Relaxed structures: Im-3m Na(100) on Cmcm CrB(010)

1 cell of Na(100) on 2 of CrB(010), with [010] along [101]; the film is strained by −1.8% and −2.0% in the plane and +3.2% along its normal. The learned potential PET-MAD placed the film on the substrate, for up to three pairs of terminations. DFT then relaxed up to 6 Å on each side of the interface, with the rest of the substrate held and the rest of the film rigid, and the same atoms of each slab alone.

The interface (B12Cr12Na6), relaxed in r2SCAN+rVV10:
30
Lattice="2.8986 2.9047 0 -2.8986 2.9047 0 0 0 38.4" pbc="T T F"
B -0.722 2.905 7.429
B 2.176 2.904 7.429
Cr 0.727 1.452 7.78
Cr 0.727 4.357 7.78
Cr -0.725 2.903 9.506
Cr 2.174 2.903 9.506
B 0.724 1.451 10.057
B 0.724 4.356 10.057
B -0.725 1.452 11.115
B -0.725 4.357 11.115
Cr -2.174 2.905 11.732
Cr 0.725 2.905 11.732
Cr -0.724 1.45 13.362
Cr -0.723 4.357 13.362
B -2.174 2.903 13.981
B 0.727 2.904 13.981
B -0.723 2.903 15.001
B 2.175 2.904 15.008
Cr 0.726 1.451 15.601
Cr 0.727 4.355 15.606
Cr -0.723 2.904 17.24
Cr 2.176 2.903 17.296
B 0.737 1.445 17.73
B 0.721 4.351 17.751
Na -0.586 2.153 20.043
Na -0.573 5.046 22.308
Na -0.561 2.137 24.584
Na -0.555 5.04 26.91
Na -0.554 2.135 29.041
Na -0.549 5.04 31.27

The strained slab of Im-3m Na(100) alone (Na6), relaxed in r2SCAN+rVV10:
6
Lattice="2.8986 2.9047 0 -2.8986 2.9047 0 0 0 24" pbc="T T F"
Na -0.544 2.131 6.521
Na -0.545 5.036 8.686
Na -0.547 2.132 10.878
Na -0.548 5.038 13.069
Na -0.546 2.133 15.2
Na -0.542 5.038 17.43

The interface (B12Cr12Na6), relaxed in r2SCAN+rVV10:
30
Lattice="2.8986 2.9047 0 -2.8986 2.9047 0 0 0 35.84" pbc="T T F"
Cr -0.726 2.903 6.678
Cr 2.173 2.903 6.678
B 0.725 1.45 7.108
B 0.725 4.355 7.108
B -0.725 1.452 8.193
B -0.725 4.357 8.193
Cr -2.173 2.907 8.839
Cr 0.726 2.907 8.839
Cr -0.724 1.453 10.443
Cr -0.724 4.357 10.443
B -2.174 2.905 11.066
B 0.725 2.905 11.066
B -0.725 2.905 12.082
B 2.174 2.905 12.082
Cr 0.727 1.452 12.715
Cr 0.723 4.357 12.715
Cr -0.725 2.903 14.314
Cr 2.174 2.907 14.314
B 0.724 1.453 14.981
B 0.725 4.357 14.981
B -0.725 4.357 16.039
B -0.725 1.453 16.057
Cr -2.175 2.905 16.479
Cr 0.725 2.905 16.479
Na -0.727 1.456 18.737
Na -0.729 4.363 20.331
Na -0.733 1.462 22.668
Na -0.736 4.369 24.978
Na -0.735 1.464 27.109
Na -0.73 4.369 29.339
